Relaxed surfaces of Ta3YZr2C6 (C2/m)

Miller indices refer to the conventional cell with roughly a = 5.6 Å, b = 9.8 Å, c = 5.7 Å, beta = 109.3°. A slab's termination, or an adsorbate's site, needn't be the most stable one. Unless it was free, the lattice is the bulk crystal's, which may come from another functional.

A (10-1) slab (24 C, 12 Ta, 4 Y and 8 Zr atoms), relaxed in r2SCAN:
48
Lattice="6.5662 0 0 0 9.7664 0 0 0 22.4257" pbc="T T F"
Y 1.665 4.883 7.567
C 3.394 0 7.655
C 3.444 3.211 7.73
C 3.444 6.556 7.73
C 6.53 0 7.817
Zr 1.654 1.608 7.825
C 6.472 3.21 7.777
C 6.472 6.557 7.777
Zr 1.654 8.158 7.825
Ta 4.951 1.63 7.946
Ta 4.953 4.883 7.914
Ta 4.951 8.137 7.946
C 4.982 4.883 9.936
C 5.023 1.659 10.004
C 5.023 8.108 10.004
Ta 0.025 0 10.086
Y 3.272 0 10.11
C 1.545 1.662 10.071
Ta 0.037 3.276 10.075
Zr 3.24 3.265 10.079
C 1.576 4.883 10.072
Ta 0.037 6.49 10.075
Zr 3.24 6.501 10.079
C 1.545 8.104 10.071
Zr 4.94 1.618 12.347
Ta 1.589 4.883 12.339
Y 4.908 4.883 12.316
Zr 4.94 8.149 12.347
C 0.038 0 12.353
Ta 1.577 1.607 12.351
C 0.069 3.221 12.355
C 3.158 3.224 12.421
C 0.069 6.545 12.355
C 3.158 6.542 12.421
Ta 1.577 8.159 12.351
C 3.198 0 12.49
Ta 3.227 0 14.512
Ta 3.229 3.253 14.48
Ta 3.229 6.513 14.48
C 1.708 1.674 14.648
Zr 6.526 3.275 14.601
C 1.651 4.883 14.608
Zr 6.526 6.491 14.601
C 1.708 8.093 14.648
C 4.736 1.673 14.696
C 4.736 8.094 14.696
C 4.786 4.883 14.771
Y 6.515 0 14.858

A (10-1) slab with H added as an adsorbate (24 C, 1 H, 12 Ta, 4 Y and 8 Zr atoms), relaxed in r2SCAN with the first 24 atoms held:
49
Lattice="6.5662 0 0 0 9.7664 0 0 0 22.4257" pbc="T T F"
Y 1.665 4.883 6.317
C 3.394 0 6.405
C 3.444 3.211 6.48
C 6.472 3.21 6.527
C 3.444 6.556 6.48
C 6.472 6.557 6.527
C 6.53 0 6.567
Zr 1.654 1.608 6.575
Zr 1.654 8.158 6.575
Ta 4.951 1.63 6.696
Ta 4.953 4.883 6.664
Ta 4.951 8.137 6.696
C 4.982 4.883 8.686
Ta 0.025 0 8.836
C 1.545 1.662 8.821
C 5.023 1.659 8.754
Ta 0.037 3.276 8.825
Zr 3.24 3.265 8.829
C 1.576 4.883 8.822
Ta 0.037 6.49 8.825
Zr 3.24 6.501 8.829
C 1.545 8.104 8.821
C 5.023 8.108 8.754
Y 3.272 0 8.86
C 0.03 0 11.111
Ta 1.571 1.593 11.074
Zr 4.944 1.607 11.092
C 0.064 3.223 11.107
Ta 1.587 4.883 11.085
Y 4.907 4.883 11.105
C 0.064 6.543 11.107
Ta 1.571 8.173 11.074
Zr 4.944 8.16 11.092
C 3.202 0 11.239
C 3.158 3.219 11.175
C 3.158 6.548 11.175
Ta 3.189 3.196 13.208
Ta 3.189 6.571 13.208
Ta 3.224 0 13.256
Zr 0.001 3.243 13.322
C 1.646 4.883 13.35
Zr 0.001 6.523 13.322
C 1.7 1.673 13.416
C 4.724 1.663 13.44
C 1.7 8.094 13.416
C 4.724 8.104 13.44
Y 6.506 0 13.608
C 4.794 4.883 13.602
H 4.963 4.883 14.708

A (10-1) slab with S added as an adsorbate (24 C, 1 S, 12 Ta, 4 Y and 8 Zr atoms), relaxed in r2SCAN with the first 24 atoms held:
49
Lattice="6.5662 0 0 0 9.7664 0 0 0 22.4257" pbc="T T F"
Y 1.665 4.883 6.317
C 3.394 0 6.405
C 3.444 3.211 6.48
C 6.472 3.21 6.527
C 3.444 6.556 6.48
C 6.472 6.557 6.527
C 6.53 0 6.567
Zr 1.654 1.608 6.575
Zr 1.654 8.158 6.575
Ta 4.951 1.63 6.696
Ta 4.953 4.883 6.664
Ta 4.951 8.137 6.696
C 4.982 4.883 8.686
Ta 0.025 0 8.836
C 1.545 1.662 8.821
C 5.023 1.659 8.754
Ta 0.037 3.276 8.825
Zr 3.24 3.265 8.829
C 1.576 4.883 8.822
Ta 0.037 6.49 8.825
Zr 3.24 6.501 8.829
C 1.545 8.104 8.821
C 5.023 8.108 8.754
Y 3.272 0 8.86
C 0.035 0 11.112
Ta 1.572 1.6 11.081
Zr 4.953 1.609 11.097
C 0.07 3.222 11.115
Ta 1.576 4.883 11.097
Y 4.916 4.883 11.113
C 0.07 6.545 11.115
Ta 1.572 8.167 11.081
Zr 4.953 8.157 11.097
C 3.2 0 11.232
C 3.159 3.215 11.165
C 3.159 6.551 11.165
Ta 3.227 0 13.249
Ta 3.188 3.197 13.201
Ta 3.187 6.569 13.201
C 1.687 4.883 13.313
C 1.694 1.67 13.406
C 4.717 1.662 13.439
Zr 6.556 3.266 13.414
Zr 6.556 6.501 13.414
C 1.693 8.097 13.407
C 4.717 8.105 13.439
C 4.768 4.883 13.516
Y 6.504 0 13.628
S 5.447 4.885 15.198

A (10-1) slab with S added as an adsorbate (24 C, 1 S, 12 Ta, 4 Y and 8 Zr atoms), relaxed in r2SCAN with the first 24 atoms held:
49
Lattice="6.5662 0 0 0 9.7664 0 0 0 22.4257" pbc="T T F"
Y 1.665 4.883 6.317
C 3.394 0 6.405
C 3.444 3.211 6.48
C 6.472 3.21 6.527
C 3.444 6.556 6.48
C 6.472 6.557 6.527
C 6.53 0 6.567
Zr 1.654 1.608 6.575
Zr 1.654 8.158 6.575
Ta 4.951 1.63 6.696
Ta 4.953 4.883 6.664
Ta 4.951 8.137 6.696
C 4.982 4.883 8.686
Ta 0.025 0 8.836
C 1.545 1.662 8.821
C 5.023 1.659 8.754
Ta 0.037 3.276 8.825
Zr 3.24 3.265 8.829
C 1.576 4.883 8.822
Ta 0.037 6.49 8.825
Zr 3.24 6.501 8.829
C 1.545 8.104 8.821
C 5.023 8.108 8.754
Y 3.272 0 8.86
Ta 1.57 1.618 11.087
Zr 4.94 1.626 11.093
C 0.061 3.218 11.108
Ta 1.591 4.876 11.075
Y 4.912 4.884 11.065
C 0.067 6.55 11.121
Zr 4.932 8.144 11.149
Ta 1.567 8.15 11.114
C 0.027 9.764 11.106
C 3.187 0.016 11.244
C 3.155 3.228 11.164
C 3.15 6.532 11.18
Ta 3.237 3.264 13.225
Ta 3.189 6.452 13.248
Ta 3.165 0.086 13.251
Zr 6.525 3.273 13.341
C 4.749 8.107 13.345
C 1.688 1.671 13.398
C 4.715 1.671 13.438
C 1.64 4.89 13.373
Zr 6.549 6.483 13.408
C 1.714 8.1 13.377
C 4.759 4.854 13.498
Y 6.498 9.762 13.668
S 4.919 7.843 15.112

A (131) slab (24 C, 12 Ta, 4 Y and 8 Zr atoms), relaxed in r2SCAN:
48
Lattice="7.3288 0 0 -2.9894 8.7476 0 0 0 22.4296" pbc="T T F"
Y 5.008 6.601 7.551
C 4.384 1.454 7.671
C -1.465 4.313 7.727
C 0.013 7.31 7.726
C 7.177 0.131 7.802
Zr 2.11 0.793 7.831
C 1.302 2.983 7.798
Zr 3.539 3.67 7.836
C 2.692 5.881 7.787
Ta 6.513 2.232 7.947
Ta 0.638 5.124 7.923
Ta 2.041 8.066 7.94
C 0.653 5.122 9.942
C -0.747 2.226 10.005
C 2.114 7.999 9.999
Ta 7.243 0.004 10.059
C 1.991 0.789 10.078
Y 4.279 1.511 10.115
Ta 1.373 2.943 10.105
C 3.476 3.767 10.069
Zr 5.695 4.457 10.084
Ta 2.849 5.898 10.072
C 4.922 6.641 10.08
Zr -0.193 7.347 10.079
C 7.271 0.03 12.35
Zr 6.499 2.214 12.346
Ta 3.492 3.729 12.325
Y 0.585 5.161 12.315
Ta 2.016 0.773 12.358
C 1.389 2.905 12.361
C 5.612 4.445 12.424
C 2.873 5.883 12.351
Ta 4.951 6.667 12.371
C -0.239 7.42 12.431
Zr 2.068 8.072 12.351
C 4.212 1.549 12.487
Ta 4.227 1.548 14.507
Ta 5.681 4.44 14.482
Ta -0.166 7.353 14.489
C 2.173 0.79 14.642
Zr 1.326 3.002 14.594
C 3.562 3.689 14.632
Zr 2.755 5.878 14.599
C 5.017 6.541 14.627
C 6.33 2.358 14.703
C 1.862 8.109 14.704
C 0.48 5.218 14.758
Y 7.185 0.071 14.878

A (131) slab with H added as an adsorbate (24 C, 1 H, 12 Ta, 4 Y and 8 Zr atoms), relaxed in r2SCAN with the first 24 atoms held:
49
Lattice="7.3288 0 0 -2.9894 8.7476 0 0 0 22.4296" pbc="T T F"
Y 5.008 6.601 6.301
C 4.384 1.454 6.421
C 1.302 2.983 6.548
C -1.465 4.313 6.477
C 2.692 5.881 6.537
C 0.013 7.31 6.476
C 7.177 0.131 6.552
Zr 2.11 0.793 6.581
Zr 3.539 3.67 6.586
Ta 6.513 2.232 6.697
Ta 0.638 5.124 6.673
Ta 2.041 8.066 6.69
C 0.653 5.122 8.692
C 2.114 7.999 8.749
Ta 7.243 0.004 8.809
C 1.991 0.789 8.828
C -0.747 2.226 8.755
C 3.476 3.767 8.819
Zr 5.695 4.457 8.834
Ta 2.849 5.898 8.822
C 4.922 6.641 8.83
Zr -0.193 7.347 8.829
Y 4.279 1.511 8.865
Ta 1.373 2.943 8.855
C 7.267 0.031 11.092
Ta 2.01 0.773 11.076
Zr 6.502 2.205 11.085
C 1.384 2.908 11.109
Ta 3.489 3.725 11.058
Y 0.583 5.161 11.104
C 2.869 5.885 11.1
Ta 4.948 6.679 11.098
Zr 2.069 8.077 11.089
C 4.215 1.549 11.23
C 5.609 4.44 11.173
C -0.237 7.422 11.182
Ta 4.234 1.544 13.247
Ta 5.615 4.405 13.211
Ta -0.188 7.441 13.218
Zr 1.352 2.951 13.317
Zr 2.803 5.894 13.315
C 2.169 0.784 13.407
C 6.317 2.352 13.443
C 3.564 3.684 13.386
C 5.003 6.542 13.385
C 1.856 8.123 13.447
Y 7.174 0.074 13.619
C 0.486 5.208 13.59
H 0.625 5.145 14.698

A (131) slab with S added as an adsorbate (24 C, 1 S, 12 Ta, 4 Y and 8 Zr atoms), relaxed in r2SCAN with the first 24 atoms held:
49
Lattice="7.3288 0 0 -2.9894 8.7476 0 0 0 22.4296" pbc="T T F"
Y 5.008 6.601 6.301
C 4.384 1.454 6.421
C 1.302 2.983 6.548
C -1.465 4.313 6.477
C 2.692 5.881 6.537
C 0.013 7.31 6.476
C 7.177 0.131 6.552
Zr 2.11 0.793 6.581
Zr 3.539 3.67 6.586
Ta 6.513 2.232 6.697
Ta 0.638 5.124 6.673
Ta 2.041 8.066 6.69
C 0.653 5.122 8.692
C 2.114 7.999 8.749
Ta 7.243 0.004 8.809
C 1.991 0.789 8.828
C -0.747 2.226 8.755
C 3.476 3.767 8.819
Zr 5.695 4.457 8.834
Ta 2.849 5.898 8.822
C 4.922 6.641 8.83
Zr -0.193 7.347 8.829
Y 4.279 1.511 8.865
Ta 1.373 2.943 8.855
C 7.269 0.031 11.098
Ta 2.012 0.779 11.079
Zr 6.512 2.205 11.089
C 1.386 2.904 11.122
Ta 3.485 3.73 11.064
Y 0.589 5.159 11.113
C 2.873 5.886 11.108
Ta 4.94 6.671 11.112
Zr 2.071 8.069 11.094
C 4.215 1.543 11.22
C 5.606 4.438 11.165
C -0.24 7.426 11.178
Ta 4.238 1.543 13.24
Ta 5.611 4.401 13.204
Ta -0.191 7.444 13.214
C 3.583 3.67 13.345
C 2.166 0.796 13.41
C 6.308 2.356 13.442
Zr 1.358 2.983 13.398
Zr 2.778 5.879 13.415
C 5.003 6.542 13.38
C 1.849 8.129 13.443
C 0.466 5.229 13.498
Y 7.173 0.078 13.643
S 1.031 4.948 15.194

A (131) slab with S added as an adsorbate (24 C, 1 S, 12 Ta, 4 Y and 8 Zr atoms), relaxed in r2SCAN with the first 24 atoms held:
49
Lattice="7.3288 0 0 -2.9894 8.7476 0 0 0 22.4296" pbc="T T F"
Y 5.008 6.601 6.301
C 4.384 1.454 6.421
C 1.302 2.983 6.548
C -1.465 4.313 6.477
C 2.692 5.881 6.537
C 0.013 7.31 6.476
C 7.177 0.131 6.552
Zr 2.11 0.793 6.581
Zr 3.539 3.67 6.586
Ta 6.513 2.232 6.697
Ta 0.638 5.124 6.673
Ta 2.041 8.066 6.69
C 0.653 5.122 8.692
C 2.114 7.999 8.749
Ta 7.243 0.004 8.809
C 1.991 0.789 8.828
C -0.747 2.226 8.755
C 3.476 3.767 8.819
Zr 5.695 4.457 8.834
Ta 2.849 5.898 8.822
C 4.922 6.641 8.83
Zr -0.193 7.347 8.829
Y 4.279 1.511 8.865
Ta 1.373 2.943 8.855
C 7.273 0.029 11.099
Ta 2.015 0.767 11.077
Zr 6.507 2.206 11.084
C 1.383 2.909 11.114
Ta 3.486 3.734 11.053
Y 0.58 5.174 11.11
C 2.876 5.885 11.101
Ta 4.95 6.683 11.124
Zr 2.063 8.069 11.097
C 4.215 1.547 11.222
C 5.603 4.437 11.167
C -0.241 7.43 11.188
Ta 4.243 1.54 13.243
Ta 5.604 4.402 13.206
Zr 1.351 2.954 13.33
Ta -0.151 7.433 13.281
C 2.176 0.78 13.416
C 6.319 2.351 13.446
C 3.555 3.684 13.38
C 0.481 5.186 13.447
Zr 2.783 5.879 13.397
C 5.001 6.523 13.384
C 1.867 8.163 13.413
Y 7.186 0.07 13.641
S 0.705 5.69 15.151

A (131) slab with S added as an adsorbate (24 C, 1 S, 12 Ta, 4 Y and 8 Zr atoms), relaxed in r2SCAN with the first 24 atoms held:
49
Lattice="7.3288 0 0 -2.9894 8.7476 0 0 0 22.4296" pbc="T T F"
Y 5.008 6.601 6.301
C 4.384 1.454 6.421
C 1.302 2.983 6.548
C -1.465 4.313 6.477
C 2.692 5.881 6.537
C 0.013 7.31 6.476
C 7.177 0.131 6.552
Zr 2.11 0.793 6.581
Zr 3.539 3.67 6.586
Ta 6.513 2.232 6.697
Ta 0.638 5.124 6.673
Ta 2.041 8.066 6.69
C 0.653 5.122 8.692
C 2.114 7.999 8.749
Ta 7.243 0.004 8.809
C 1.991 0.789 8.828
C -0.747 2.226 8.755
C 3.476 3.767 8.819
Zr 5.695 4.457 8.834
Ta 2.849 5.898 8.822
C 4.922 6.641 8.83
Zr -0.193 7.347 8.829
Y 4.279 1.511 8.865
Ta 1.373 2.943 8.855
C 7.265 0.033 11.103
Ta 2.008 0.777 11.117
Zr 6.5 2.216 11.087
C 1.379 2.904 11.109
Ta 3.486 3.731 11.056
Y 0.592 5.161 11.062
C 2.873 5.886 11.118
Ta 4.947 6.662 11.103
C 4.203 1.559 11.238
C 5.612 4.446 11.16
C -0.249 7.415 11.194
Zr 2.06 8.067 11.152
Ta 4.206 1.636 13.244
Ta 5.694 4.441 13.224
Zr 1.308 3.006 13.339
Ta -0.238 7.31 13.255
C 2.166 0.801 13.393
C 6.313 2.366 13.44
C 3.55 3.706 13.39
Zr 2.784 5.864 13.395
C 5.031 6.548 13.366
C 1.88 8.131 13.37
C 0.438 5.202 13.486
Y 7.182 0.077 13.696
S 1.948 7.765 15.131
